Relaxed point defects in MgCdTeSe (R3m)

Each is one defect in a periodic cell, named by the atoms that it adds and removes. Nearby atoms may have rearranged, and its site needn't be the most stable one. Unless it was free, the lattice is the bulk crystal's, which may come from another functional.

Mg in place of one Te atom (Cd12Mg13Se12Te11, charge -1, atomic moments summing to 0.4 μB), relaxed in r2SCAN+rVV10:
48
Lattice="-8.8173 2.5453 -7.2186 -2.2043 -8.9087 -7.2186 -11.0216 1.2727 7.2186" pbc="T T T"
Cd -10.422 -3.975 -11.439
Te -12.804 -5.078 -10.062
Cd -8.582 -6.304 -9.7
Mg -8.859 -3.287 -9.18
Mg -17.694 -5.225 -7.281
Mg -13.187 -5.155 -7.256
Mg -11.076 -1.302 -7.227
Mg -8.797 -5.384 -6.994
Se -17.682 -2.609 -6.847
Se -15.411 -6.383 -6.557
Se -13.271 -2.599 -6.586
Se -8.81 -2.616 -6.575
Se -10.996 1.201 -6.531
Se -11.078 -6.477 -6.405
Se -6.507 -6.496 -6.415
Cd -18.535 -3.064 -4.356
Cd -13.487 -2.612 -3.915
Cd -4.413 -2.378 -3.879
Cd -15.449 1.143 -3.942
Cd -6.343 -6.489 -3.762
Cd -15.513 -6.321 -3.838
Cd -8.744 -2.315 -3.766
Cd -10.93 1.226 -3.841
Cd -10.964 -6.36 -3.744
Te -15.86 -3.69 -2.95
Te -11.077 -3.684 -2.96
Te -8.721 -7.757 -2.86
Te -6.596 -3.853 -2.875
Te -2.233 -3.918 -2.851
Te -17.701 -0.308 -2.857
Te -13.196 -0.041 -2.803
Te -4.618 0.177 -2.829
Te -8.517 0.285 -2.836
Mg -11.07 -3.84 -0.172
Mg -6.635 -3.866 -0.08
Mg -15.511 -3.818 -0.135
Mg -8.842 -0.054 -0.079
Mg -4.355 -0.086 -0.075
Mg -13.218 -0.018 0.017
Mg -17.584 0.109 -0.019
Mg -19.77 3.714 -0.028
Se -13.287 -5.113 0.413
Se -15.43 -1.282 0.648
Se -6.622 -1.343 0.632
Se -11.024 -1.334 0.66
Se -17.63 2.54 0.754
Cd -10.988 -1.282 3.354
Te -11.067 1.275 4.401

Cd in place of one Se atom (Cd13Mg12Se11Te12, charge +4), relaxed in r2SCAN+rVV10:
48
Lattice="-8.8173 2.5453 -7.2186 -2.2043 -8.9087 -7.2186 -11.0216 1.2727 7.2186" pbc="T T T"
Cd -11.012 -3.582 -11.156
Te -13.332 -5.013 -10.064
Te -8.696 -5.012 -10.139
Cd -11.002 -6.347 -9.46
Mg -7.927 -4.572 -7.546
Mg -13.998 -4.718 -7.404
Mg -11.059 -1.266 -7.174
Mg -8.918 2.483 -7.176
Mg -17.704 -5.104 -7.129
Mg -15.362 -1.235 -7.128
Se -6.483 -6.381 -6.551
Se -17.594 -2.521 -6.644
Se -8.768 -2.415 -6.553
Se -15.57 -6.423 -6.468
Se -13.235 -2.522 -6.465
Se -11.075 1.241 -6.489
Cd -17.333 -2.37 -4.078
Cd -6.849 -6.133 -4.002
Cd -8.749 -2.857 -4.003
Cd -4.374 -2.516 -3.964
Cd -11.191 1.166 -3.894
Cd -6.397 1.175 -3.929
Cd -15.422 -6.339 -3.845
Cd -13.337 -2.581 -3.827
Cd -15.504 1.187 -3.815
Cd -10.959 -6.342 -3.062
Te -8.792 -0.13 -2.832
Te -8.666 -7.731 -2.715
Te -15.498 -3.853 -2.699
Te -6.527 -3.758 -2.705
Te -11.033 -3.659 -2.722
Te -2.232 -3.73 -2.71
Te -4.34 -0.056 -2.707
Te -17.697 -0.039 -2.698
Te -13.291 -0.049 -2.705
Mg -8.873 -0.856 -0.172
Mg -13.283 -0.035 0.05
Mg -11.071 -3.877 0.083
Mg -15.295 -3.826 0.082
Mg -4.42 -0.034 0.05
Mg -17.572 0.125 0.083
Se -13.203 -5.179 0.696
Se -11.141 -1.37 0.748
Se -15.473 -1.296 0.655
Se -17.694 2.612 0.704
Se -6.591 -1.297 0.764
Cd -11.003 -1.291 3.371
Te -11.075 1.234 4.472

Cd in place of one Se atom (Cd13Mg12Se11Te12, charge -2), relaxed in r2SCAN+rVV10:
48
Lattice="-8.8173 2.5453 -7.2186 -2.2043 -8.9087 -7.2186 -11.0216 1.2727 7.2186" pbc="T T T"
Cd -11.064 -3.879 -11.048
Te -8.638 -4.988 -10.237
Te -13.257 -5.097 -9.813
Mg -17.723 -5.061 -7.441
Mg -8.411 -4.852 -7.418
Cd -10.714 -6.185 -7.334
Mg -10.982 -1.274 -7.184
Mg -8.854 2.522 -7.142
Mg -13.321 -5 -6.82
Se -17.576 -2.511 -6.752
Se -15.632 -6.358 -6.582
Se -6.432 -6.337 -6.512
Se -13.221 -2.403 -6.5
Se -8.704 -2.399 -6.506
Se -11.024 1.272 -6.452
Cd -11.887 -6.867 -5.013
Cd -17.47 -2.453 -4.136
Cd -15.441 -6.366 -3.916
Cd -4.378 -2.535 -3.89
Cd -6.684 -6.457 -3.809
Cd -13.058 -2.566 -3.832
Cd -8.937 -2.56 -3.803
Cd -10.996 1.289 -3.783
Cd -6.682 1.263 -3.828
Cd -15.367 1.428 -3.832
Te -9.151 -7.442 -3.01
Te -11.022 -4.205 -3.01
Te -6.606 -3.812 -2.853
Te -2.201 -3.852 -2.766
Te -15.393 -3.793 -2.832
Te -17.593 0.015 -2.832
Te -13.238 -0.007 -2.761
Te -4.435 0.01 -2.767
Te -8.837 -0.02 -2.594
Mg -11.04 -3.911 -0.222
Mg -6.54 -3.776 -0.073
Mg -15.324 -3.809 -0.026
Mg -13.21 0.009 0.016
Mg -4.392 0.036 0.033
Mg -17.573 0.086 -0.023
Mg -8.788 -0.128 0.396
Se -11.118 -1.452 0.635
Se -13.197 -5.125 0.702
Se -15.412 -1.264 0.662
Se -6.49 -1.34 0.719
Se -17.648 2.586 0.703
Cd -11.025 -1.283 3.3
Te -11.114 1.218 4.532

Cd in place of one Se atom (Cd13Mg12Se11Te12, charge -4), loosely relaxed in r2SCAN+rVV10:
48
Lattice="-8.8173 2.5453 -7.2186 -2.2043 -8.9087 -7.2186 -11.0216 1.2727 7.2186" pbc="T T T"
Cd -11.072 -3.921 -10.99
Te -13.433 -5.015 -9.965
Te -8.694 -5.021 -10.034
Cd -11.014 -6.356 -8.06
Mg -17.677 -5.074 -7.284
Mg -11.023 -1.298 -7.188
Mg -8.834 -5.099 -6.925
Mg -13.207 -5.226 -6.83
Se -6.461 -6.343 -6.68
Se -17.557 -2.501 -6.675
Se -8.723 -2.426 -6.673
Se -15.603 -6.392 -6.463
Se -13.214 -2.519 -6.51
Se -11.053 1.254 -6.483
Cd -10.938 -6.33 -5.29
Cd -6.803 -6.422 -4.028
Cd -8.967 -2.676 -4.019
Cd -17.58 -2.514 -4.046
Cd -4.419 -2.555 -3.871
Cd -15.326 -6.425 -3.792
Cd -13.044 -2.584 -3.84
Cd -10.944 1.32 -3.778
Cd -6.726 1.28 -3.779
Cd -15.376 1.447 -3.84
Te -9.069 -7.481 -2.81
Te -11.014 -4.12 -2.812
Te -15.39 -3.783 -2.826
Te -6.642 -3.833 -2.836
Te -2.198 -3.83 -2.772
Te -17.589 0.017 -2.827
Te -13.224 0.002 -2.767
Te -4.42 0.006 -2.772
Te -8.856 -0.21 -2.743
Mg -11.028 -3.869 -0.069
Mg -15.316 -3.814 -0.028
Mg -6.512 -3.762 -0.023
Mg -13.194 0.019 0.033
Mg -4.434 0.009 0.032
Mg -0.063 -0.037 -0.025
Mg -17.573 0.091 -0.028
Mg -8.927 0.08 0.385
Se -13.199 -5.141 0.749
Se -11.135 -1.413 0.748
Se -15.413 -1.264 0.671
Se -6.586 -1.28 0.709
Se -17.663 2.589 0.744
Cd -11.021 -1.143 3.417
Te -10.829 1.388 4.456

Cd in place of one Se atom (Cd13Mg12Se11Te12, charge +3, atomic moments summing to 0.4 μB), relaxed in r2SCAN+rVV10:
48
Lattice="-8.8173 2.5453 -7.2186 -2.2043 -8.9087 -7.2186 -11.0216 1.2727 7.2186" pbc="T T T"
Cd -11.018 -3.682 -11.182
Te -13.229 -5.089 -10.073
Te -8.814 -5.086 -10.074
Cd -11.007 -6.353 -8.567
Mg -13.77 -4.806 -7.374
Mg -8.194 -4.729 -7.418
Mg -17.666 -5.107 -7.182
Mg -15.419 -1.268 -7.157
Mg -11.039 -1.262 -7.219
Mg -8.881 2.507 -7.186
Se -17.635 -2.548 -6.609
Se -15.511 -6.401 -6.507
Se -6.495 -6.384 -6.537
Se -13.235 -2.5 -6.513
Se -8.777 -2.431 -6.536
Se -11.058 1.251 -6.549
Cd -17.511 -2.476 -4.003
Cd -6.488 1.213 -3.961
Cd -15.438 -6.33 -3.87
Cd -6.708 -6.222 -3.933
Cd -8.743 -2.697 -3.931
Cd -13.331 -2.553 -3.873
Cd -4.371 -2.521 -3.941
Cd -15.489 1.18 -3.875
Cd -11.149 1.196 -3.945
Cd -10.982 -6.346 -3.134
Te -8.813 -0.002 -2.856
Te -8.692 -7.735 -2.77
Te -2.215 -3.786 -2.765
Te -11.043 -3.667 -2.767
Te -4.384 -0.023 -2.764
Te -15.487 -3.833 -2.74
Te -6.542 -3.777 -2.724
Te -17.678 -0.042 -2.742
Te -13.269 -0.028 -2.745
Mg -8.841 -0.617 -0.16
Mg -15.332 -3.805 0.04
Mg -11.051 -3.841 0.039
Mg -13.26 -0.019 0.022
Mg -4.408 -0.02 0.001
Mg -17.575 0.08 0.04
Se -13.203 -5.139 0.648
Se -15.442 -1.279 0.66
Se -11.095 -1.326 0.707
Se -6.578 -1.306 0.704
Se -17.663 2.59 0.65
Cd -10.999 -1.3 3.343
Te -11.093 1.229 4.454

Cd in place of one Se atom (Cd13Mg12Se11Te12, charge -1, atomic moments summing to 0.3 μB), relaxed in r2SCAN+rVV10:
48
Lattice="-8.8173 2.5453 -7.2186 -2.2043 -8.9087 -7.2186 -11.0216 1.2727 7.2186" pbc="T T T"
Cd -11.036 -3.862 -11.058
Te -8.615 -4.977 -10.245
Te -13.235 -5.096 -9.813
Cd -10.683 -6.169 -7.441
Mg -17.735 -5.056 -7.442
Mg -8.354 -4.821 -7.434
Mg -10.985 -1.274 -7.17
Mg -8.857 2.521 -7.172
Mg -13.397 -5.032 -6.901
Se -17.569 -2.508 -6.779
Se -15.63 -6.359 -6.557
Se -6.434 -6.342 -6.488
Se -13.215 -2.46 -6.491
Se -8.71 -2.4 -6.485
Se -11.03 1.269 -6.447
Cd -11.74 -6.784 -4.935
Cd -17.461 -2.446 -4.164
Cd -15.477 -6.369 -3.879
Cd -4.384 -2.536 -3.902
Cd -6.688 -6.433 -3.794
Cd -13.089 -2.557 -3.816
Cd -8.917 -2.577 -3.79
Cd -11.001 1.287 -3.783
Cd -6.655 1.277 -3.839
Cd -15.375 1.396 -3.815
Te -9.152 -7.452 -3.036
Te -11.033 -4.202 -3.035
Te -15.412 -3.791 -2.825
Te -6.597 -3.809 -2.828
Te -17.603 0.001 -2.823
Te -2.225 -3.855 -2.746
Te -13.23 -0.002 -2.746
Te -4.449 -0.007 -2.744
Te -8.829 -0.005 -2.596
Mg -11.042 -3.923 -0.224
Mg -6.529 -3.77 -0.052
Mg -15.323 -3.812 -0.017
Mg -13.215 0.006 0.031
Mg -4.393 0.032 0.05
Mg -17.575 0.088 -0.015
Mg -8.853 -0.18 0.315
Se -13.195 -5.13 0.697
Se -11.118 -1.449 0.661
Se -15.413 -1.264 0.661
Se -6.535 -1.308 0.728
Se -17.652 2.59 0.696
Cd -11.048 -1.309 3.339
Te -11.107 1.225 4.494

Cd in place of one Se atom (Cd13Mg12Se11Te12, charge -3, atomic moments summing to 0.3 μB), loosely relaxed in r2SCAN+rVV10:
48
Lattice="-8.8173 2.5453 -7.2186 -2.2043 -8.9087 -7.2186 -11.0216 1.2727 7.2186" pbc="T T T"
Cd -11.068 -3.895 -11.025
Te -8.66 -5.003 -10.157
Te -13.351 -5.033 -9.888
Cd -10.915 -6.297 -7.732
Mg -17.698 -5.068 -7.375
Mg -8.636 -4.982 -7.258
Mg -11.001 -1.274 -7.179
Mg -8.873 2.512 -7.167
Mg -13.277 -5.073 -6.86
Se -17.567 -2.507 -6.718
Se -6.467 -6.335 -6.604
Se -8.719 -2.431 -6.595
Se -15.61 -6.363 -6.525
Se -13.219 -2.444 -6.496
Se -11.037 1.264 -6.433
Cd -11.544 -6.674 -5.078
Cd -17.515 -2.476 -4.098
Cd -15.374 -6.387 -3.857
Cd -6.736 -6.435 -3.93
Cd -8.945 -2.608 -3.918
Cd -4.387 -2.542 -3.867
Cd -13.047 -2.569 -3.827
Cd -6.695 1.265 -3.81
Cd -15.36 1.437 -3.827
Cd -10.959 1.315 -3.739
Te -9.12 -7.452 -2.925
Te -11.014 -4.175 -2.926
Te -15.39 -3.783 -2.826
Te -6.619 -3.818 -2.842
Te -2.187 -3.841 -2.762
Te -17.584 0.016 -2.826
Te -4.417 0.014 -2.763
Te -8.831 -0.126 -2.666
Te -13.224 0 -2.745
Mg -11.033 -3.887 -0.158
Mg -6.529 -3.77 -0.053
Mg -15.33 -3.801 -0.023
Mg -13.186 0.022 0.041
Mg -4.401 0.016 0.038
Mg -17.569 0.073 -0.022
Mg -8.828 -0.053 0.354
Se -13.204 -5.125 0.72
Se -11.11 -1.432 0.691
Se -15.401 -1.259 0.679
Se -6.523 -1.318 0.722
Se -17.652 2.578 0.718
Cd -11.011 -1.208 3.359
Te -10.982 1.298 4.524

Cd in place of one Te atom (Cd13Mg12Se12Te11, charge +2), relaxed in r2SCAN+rVV10:
48
Lattice="-8.8173 2.5453 -7.2186 -2.2043 -8.9087 -7.2186 -11.0216 1.2727 7.2186" pbc="T T T"
Cd -11.137 -3.764 -11.193
Te -13.143 -5.158 -9.981
Cd -8.796 -3.697 -9.498
Mg -17.598 -5.113 -7.236
Mg -13.205 -5.083 -7.18
Mg -4.407 -5.071 -7.181
Mg -11.079 -1.276 -7.18
Mg -8.799 -5.149 -6.823
Se -15.405 -6.364 -6.586
Se -17.662 -2.565 -6.598
Se -8.815 -2.548 -6.565
Se -11.048 1.268 -6.592
Se -11.012 -6.373 -6.528
Se -6.582 -6.386 -6.525
Se -13.254 -2.558 -6.548
Cd -15.361 -6.37 -3.964
Cd -17.475 -2.486 -4.016
Cd -6.595 0.911 -4.048
Cd -11.13 1.248 -3.97
Cd -10.974 -6.359 -3.858
Cd -13.295 -2.575 -3.898
Cd -4.456 -2.49 -3.892
Cd -15.405 1.268 -3.947
Cd -6.528 -6.398 -3.848
Cd -8.836 -2.453 -3.812
Te -8.777 -7.673 -2.805
Te -15.504 -3.869 -2.756
Te -11.047 -3.793 -2.818
Te -6.638 -3.82 -2.822
Te -2.212 -3.787 -2.776
Te -17.68 0.012 -2.806
Te -13.269 -0.036 -2.788
Te -8.863 0.138 -2.775
Te -4.359 0.069 -2.767
Mg -11.024 -3.79 -0.025
Mg -6.618 -3.836 -0.029
Mg -17.593 -0.008 -0.008
Mg -13.215 0.006 0.001
Mg -8.808 -0.004 0.038
Mg -4.449 -0.017 0.029
Mg -0.037 -0.005 0.006
Se -13.201 -5.093 0.649
Se -11.017 -1.265 0.643
Se -6.633 -1.301 0.638
Se -17.634 2.558 0.616
Se -15.415 -1.263 0.679
Cd -11.051 -1.203 3.273
Te -10.997 1.297 4.442

Cd in place of one Te atom (Cd13Mg12Se12Te11, charge +4), relaxed in r2SCAN+rVV10:
48
Lattice="-8.8173 2.5453 -7.2186 -2.2043 -8.9087 -7.2186 -11.0216 1.2727 7.2186" pbc="T T T"
Cd -11.502 -3.63 -11.345
Te -13.104 -5.262 -9.938
Cd -8.826 -2.505 -9.113
Mg -17.575 -5.137 -7.238
Mg -4.437 -5.126 -7.235
Mg -8.852 2.502 -7.171
Mg -13.187 -5.109 -7.139
Mg -11.161 -1.29 -7.05
Se -17.655 -2.567 -6.695
Se -15.389 -6.395 -6.638
Se -13.295 -2.596 -6.552
Se -11.056 1.242 -6.605
Se -10.976 -6.364 -6.537
Se -6.57 -6.446 -6.516
Se -8.777 -2.548 -6.471
Mg -8.754 -5.172 -6.313
Cd -17.187 -2.379 -4.194
Cd -6.577 0.847 -4.069
Cd -15.166 1.358 -4.078
Cd -15.376 -6.45 -4.04
Cd -4.648 -2.444 -4.033
Cd -11.164 1.172 -4
Cd -11.064 -6.426 -3.883
Cd -13.346 -2.66 -3.91
Cd -6.506 -6.6 -3.845
Cd -8.831 -2.431 -3.474
Te -6.614 -3.965 -2.906
Te -17.589 0.023 -2.854
Te -8.846 -7.691 -2.813
Te -15.556 -3.974 -2.786
Te -11.083 -3.854 -2.84
Te -2.289 -3.783 -2.769
Te -13.275 -0.129 -2.798
Te -4.343 -0.004 -2.795
Te -8.857 0.205 -2.756
Mg -6.605 -3.865 -0.115
Mg -11.037 -3.8 -0.049
Mg -4.45 -0.054 -0.007
Mg -17.475 0.014 0.024
Mg -13.169 -0.005 -0.016
Mg -8.783 0.011 0.052
Se -13.222 -5.108 0.593
Se -15.358 -1.321 0.608
Se -10.987 -1.283 0.61
Se -6.628 -1.343 0.565
Se -17.615 2.545 0.607
Cd -11.045 -1.145 3.202
Te -11.05 1.262 4.481

Cd in place of one Te atom (Cd13Mg12Se12Te11, charge -2), relaxed in r2SCAN+rVV10:
48
Lattice="-8.8173 2.5453 -7.2186 -2.2043 -8.9087 -7.2186 -11.0216 1.2727 7.2186" pbc="T T T"
Cd -10.315 -3.568 -11.359
Cd -8.247 -7.148 -11.344
Te -12.765 -4.959 -10.009
Cd -9.042 -5.209 -9.427
Mg -17.662 -5.165 -7.278
Mg -13.188 -5.101 -7.223
Mg -11.037 -1.266 -7.201
Mg -8.844 2.527 -7.206
Se -17.667 -2.565 -6.895
Mg -8.875 -5.127 -6.8
Se -15.418 -6.364 -6.537
Se -13.259 -2.544 -6.536
Se -11.029 1.264 -6.452
Se -6.582 -6.419 -6.417
Se -8.848 -2.495 -6.415
Se -11.107 -6.415 -6.286
Cd -18.611 -3.109 -4.44
Cd -4.463 -2.577 -3.973
Cd -13.464 -2.573 -3.852
Cd -6.334 -6.493 -3.762
Cd -15.396 -6.296 -3.824
Cd -8.787 -2.245 -3.759
Cd -15.571 1.079 -3.849
Cd -10.884 1.347 -3.764
Cd -10.912 -6.303 -3.624
Te -15.844 -3.696 -2.977
Te -17.731 -0.424 -2.973
Te -8.682 -7.78 -2.852
Te -6.671 -3.854 -2.852
Te -11.08 -3.634 -2.857
Te -2.252 -3.732 -2.782
Te -4.354 -0.088 -2.779
Te -13.169 0.031 -2.799
Te -8.469 0.327 -2.788
Mg -15.542 -3.828 -0.186
Mg -17.7 -0.089 -0.182
Mg -11.098 -3.806 -0.063
Mg -6.611 -3.819 -0.06
Mg -13.225 0 0.004
Mg -8.806 0.034 -0.002
Mg -4.408 -0.022 0.02
Se -13.345 -5.061 0.451
Se -17.666 2.428 0.461
Se -15.457 -1.288 0.584
Se -11.017 -1.264 0.681
Se -6.626 -1.305 0.685
Cd -10.946 -1.284 3.394
Te -11 1.282 4.453

Cd in place of one Te atom (Cd13Mg12Se12Te11, charge -4), relaxed in r2SCAN+rVV10:
48
Lattice="-8.8173 2.5453 -7.2186 -2.2043 -8.9087 -7.2186 -11.0216 1.2727 7.2186" pbc="T T T"
Mg -10.973 -6.354 -14.201
Cd -10.76 -4.636 -11.693
Cd -8.884 -6.719 -11.324
Te -10.909 -1.813 -10.143
Te -13.203 -5.007 -9.888
Cd -9.035 -4.443 -9.526
Mg -10.947 -1.304 -7.359
Mg -17.598 -5.114 -7.256
Mg -13.233 -5.091 -7.132
Mg -8.838 -5.073 -6.979
Se -17.538 -2.495 -6.957
Se -13.175 -2.515 -6.51
Se -11.067 1.248 -6.547
Se -15.422 -6.36 -6.434
Se -6.562 -6.347 -6.446
Se -11.085 -6.384 -6.329
Se -8.767 -2.426 -6.348
Cd -18.278 -3.008 -4.381
Cd -6.575 -6.294 -3.773
Cd -13.29 -2.545 -3.817
Cd -15.473 1.179 -3.811
Cd -10.918 1.374 -3.845
Cd -11.196 -6.422 -3.667
Cd -15.536 -6.304 -3.699
Cd -8.704 -2.323 -3.688
Cd -3.935 -2.322 -3.573
Te -15.675 -3.634 -2.939
Te -17.594 -0.317 -2.88
Te -4.742 0.289 -2.887
Te -8.832 -7.669 -2.842
Te -10.987 -3.757 -2.844
Te -6.418 -3.676 -2.849
Te -13.148 0.04 -2.743
Te -8.672 0.228 -2.673
Mg -6.504 -3.757 -0.083
Mg -15.515 -3.674 -0.125
Mg -17.573 -0.05 -0.066
Mg -4.406 0.059 -0.116
Mg -11.009 -3.772 -0.034
Mg -13.232 0.003 0.071
Mg -8.836 0.017 0.071
Se -13.299 -4.938 0.203
Se -17.546 2.473 0.444
Se -6.585 -1.245 0.713
Se -11.015 -1.266 0.77
Se -15.395 -1.233 0.794
Cd -11.018 -1.44 3.498
Te -11.199 1.136 4.56

Cd in place of one Te atom (Cd13Mg12Se12Te11, charge +1, atomic moments summing to 0.4 μB), relaxed in r2SCAN+rVV10:
48
Lattice="-8.8173 2.5453 -7.2186 -2.2043 -8.9087 -7.2186 -11.0216 1.2727 7.2186" pbc="T T T"
Cd -10.474 -3.755 -11.264
Te -12.8 -5.022 -10.032
Cd -8.988 -5.629 -9.584
Mg -17.591 -5.053 -7.26
Mg -13.176 -5.041 -7.227
Mg -11.057 -1.276 -7.21
Mg -8.734 -5.116 -6.676
Se -15.386 -6.29 -6.56
Se -17.726 -2.52 -6.61
Se -13.284 -2.509 -6.56
Se -11.023 1.28 -6.57
Se -10.996 -6.327 -6.45
Se -8.815 -2.527 -6.539
Se -6.512 -6.381 -6.439
Cd -6.494 0.809 -4.102
Cd -18.353 -2.562 -4
Cd -15.356 -6.14 -3.897
Cd -4.388 -2.591 -3.888
Cd -13.517 -2.5 -3.908
Cd -8.866 -2.421 -3.859
Cd -15.478 1.239 -3.89
Cd -11.075 1.375 -3.927
Cd -6.318 -6.368 -3.757
Cd -10.897 -6.271 -3.755
Te -11.164 -3.652 -2.881
Te -15.869 -3.626 -2.851
Te -17.73 -0.055 -2.853
Te -8.669 -7.639 -2.832
Te -6.672 -3.771 -2.796
Te -2.154 -3.842 -2.794
Te -13.224 0.047 -2.779
Te -4.269 0.014 -2.77
Te -8.799 0.175 -2.755
Mg -15.44 -3.75 -0.059
Mg -11.045 -3.733 -0.101
Mg -17.63 -0.022 -0.074
Mg -13.255 -7.587 -0.007
Mg -6.673 -3.8 0.013
Mg -4.426 0.005 0.042
Mg -13.212 0.069 0.029
Mg -8.802 0.043 0.085
Se -13.22 -5.028 0.565
Se -17.624 2.565 0.581
Se -6.624 -1.261 0.672
Se -15.42 -1.22 0.674
Se -11.016 -1.212 0.675
Cd -11.046 -1.122 3.342
Te -10.998 1.411 4.431

Cd in place of one Te atom (Cd13Mg12Se12Te11, charge +3, atomic moments summing to 0.5 μB), relaxed in r2SCAN+rVV10:
48
Lattice="-8.8173 2.5453 -7.2186 -2.2043 -8.9087 -7.2186 -11.0216 1.2727 7.2186" pbc="T T T"
Cd -11.159 -3.732 -11.223
Te -13.084 -5.179 -9.964
Cd -8.813 -3.134 -9.401
Mg -17.592 -5.122 -7.238
Mg -13.196 -5.096 -7.165
Mg -4.403 -5.1 -7.186
Mg -8.849 2.529 -7.189
Mg -11.115 -1.274 -7.125
Se -15.4 -6.372 -6.609
Mg -8.774 -5.181 -6.559
Se -17.672 -2.57 -6.614
Se -13.273 -2.573 -6.557
Se -8.803 -2.577 -6.607
Se -11.047 1.259 -6.589
Se -10.999 -6.383 -6.534
Se -6.565 -6.426 -6.524
Cd -6.57 0.848 -4.059
Cd -15.384 -6.372 -3.997
Cd -17.47 -2.451 -4.044
Cd -11.143 1.239 -3.973
Cd -15.312 1.279 -4.011
Cd -10.995 -6.386 -3.861
Cd -13.354 -2.605 -3.912
Cd -4.535 -2.522 -3.944
Cd -6.495 -6.497 -3.846
Cd -8.848 -2.455 -3.726
Te -6.652 -3.898 -2.854
Te -8.794 -7.696 -2.813
Te -15.566 -3.889 -2.758
Te -11.084 -3.809 -2.845
Te -2.207 -3.756 -2.757
Te -13.265 -0.073 -2.789
Te -4.336 0.002 -2.78
Te -17.665 0.061 -2.808
Te -8.856 0.149 -2.786
Mg -6.628 -3.861 -0.052
Mg -11.021 -3.79 -0.047
Mg -17.546 0.003 0.011
Mg -13.203 0.004 -0.002
Mg -8.803 -0.01 0.028
Mg -4.449 -0.047 0.015
Se -13.19 -5.096 0.638
Se -11.01 -1.269 0.632
Se -6.635 -1.328 0.598
Se -17.626 2.55 0.617
Se -15.396 -1.29 0.654
Cd -11.047 -1.119 3.243
Te -11.025 1.333 4.466

Cd in place of one Te atom (Cd13Mg12Se12Te11, charge -1, atomic moments summing to 0.5 μB), relaxed in r2SCAN+rVV10:
48
Lattice="-8.8173 2.5453 -7.2186 -2.2043 -8.9087 -7.2186 -11.0216 1.2727 7.2186" pbc="T T T"
Cd -8.452 -7.18 -11.368
Cd -10.454 -3.732 -11.369
Te -12.795 -5.023 -10.018
Cd -9.136 -5.265 -9.32
Mg -17.611 -5.137 -7.33
Mg -13.162 -5.103 -7.2
Mg -11.028 -1.286 -7.227
Se -17.677 -2.571 -6.795
Mg -8.848 -5.107 -6.704
Se -15.397 -6.353 -6.553
Se -13.256 -2.545 -6.558
Se -11.036 1.262 -6.522
Se -6.554 -6.407 -6.425
Se -8.823 -2.472 -6.42
Se -11.092 -6.404 -6.259
Cd -18.536 -3.078 -4.276
Cd -15.387 -6.301 -3.854
Cd -13.473 -2.574 -3.889
Cd -4.413 -2.55 -3.931
Cd -15.581 1.066 -3.886
Cd -6.331 -6.459 -3.776
Cd -8.754 -2.248 -3.771
Cd -10.96 1.307 -3.845
Cd -10.912 -6.302 -3.599
Te -8.671 -7.783 -2.884
Te -15.841 -3.719 -2.946
Te -11.07 -3.622 -2.885
Te -17.754 -0.419 -2.945
Te -6.644 -3.836 -2.84
Te -2.198 -3.821 -2.823
Te -13.203 0.012 -2.804
Te -4.409 0.004 -2.823
Te -8.538 0.346 -2.798
Mg -15.51 -3.806 -0.144
Mg -11.047 -3.776 -0.113
Mg -17.662 -0.081 -0.142
Mg -6.63 -3.829 -0.049
Mg -13.207 0.01 0.006
Mg -4.422 -0.003 -0.008
Mg -0.021 -0.017 -0.009
Mg -8.793 0.061 0.019
Se -13.276 -5.055 0.448
Se -17.627 2.476 0.449
Se -15.427 -1.275 0.615
Se -10.994 -1.251 0.664
Se -6.628 -1.302 0.662
Cd -10.939 -1.272 3.363
Te -11.009 1.276 4.445

Cd in place of one Te atom (Cd13Mg12Se12Te11, charge -3, atomic moments summing to 0.4 μB), relaxed in r2SCAN+rVV10:
48
Lattice="-8.8173 2.5453 -7.2186 -2.2043 -8.9087 -7.2186 -11.0216 1.2727 7.2186" pbc="T T T"
Mg -10.995 -6.349 -14.341
Cd -10.799 -4.572 -11.638
Cd -8.816 -6.662 -11.36
Te -13.237 -4.982 -9.929
Cd -9.092 -4.435 -9.493
Mg -10.96 -1.271 -7.333
Mg -17.639 -5.096 -7.233
Mg -13.234 -5.073 -7.16
Mg -8.836 -4.999 -6.924
Se -17.602 -2.508 -6.765
Se -15.434 -6.345 -6.472
Se -6.59 -6.342 -6.476
Se -13.192 -2.501 -6.536
Se -11.055 1.279 -6.544
Se -11.076 -6.338 -6.345
Se -8.779 -2.381 -6.325
Cd -17.983 -3.26 -4.143
Cd -13.175 -2.525 -3.867
Cd -15.516 -6.385 -3.758
Cd -6.647 -6.349 -3.81
Cd -15.542 1.127 -3.836
Cd -10.978 1.38 -3.84
Cd -11.146 -6.366 -3.688
Cd -4.117 -2.418 -3.668
Cd -8.644 -2.179 -3.679
Te -2.148 -4.254 -2.908
Te -15.451 -3.742 -2.872
Te -17.643 -0.43 -2.888
Te -4.692 0.199 -2.885
Te -8.87 -7.723 -2.819
Te -10.888 -3.712 -2.845
Te -6.516 -3.747 -2.811
Te -13.186 0.037 -2.759
Te -8.629 0.393 -2.708
Mg -11.007 -3.753 -0.058
Mg -15.502 -3.701 -0.067
Mg -17.603 -0.041 -0.078
Mg -4.412 0.043 -0.103
Mg -6.578 -3.781 -0.036
Mg -8.818 0.068 0.05
Mg -13.224 0.018 0.054
Se -13.28 -4.967 0.25
Se -17.601 2.487 0.464
Se -11.002 -1.242 0.726
Se -6.61 -1.25 0.7
Se -15.405 -1.228 0.763
Cd -11.003 -1.469 3.444
Te -11.136 1.12 4.483
